Relaxed crystal structures

Ni6AuZnN2 (Fm-3m), relaxed in r2SCAN:
{"group": "Fm-3m", "cell": {"a": 7.528}, "sites": [["Ni", "24d", 0, 0.25, 0.25], ["Au", "4a", 0, 0, 0], ["Zn", "4b", 0.5, 0.5, 0.5], ["N", "8c", 0.25, 0.25, 0.25]]}

WNi2Zn (Fm-3m), relaxed in r2SCAN:
{"group": "Fm-3m", "cell": {"a": 5.829}, "sites": [["Ni", "8c", 0.25, 0.25, 0.25], ["Zn", "4b", 0.5, 0.5, 0.5], ["W", "4a", 0, 0, 0]]}

Ta4Ni3Zn (Fm-3m), relaxed in r2SCAN:
{"group": "Fm-3m", "cell": {"a": 10.184}, "sites": [["Ta", "32f", 0.1545, 0.1545, 0.1545], ["Ni", "24e", 0.2733, 0, 0], ["Zn", "4a", 0, 0, 0], ["Zn", "4b", 0.5, 0.5, 0.5]]}
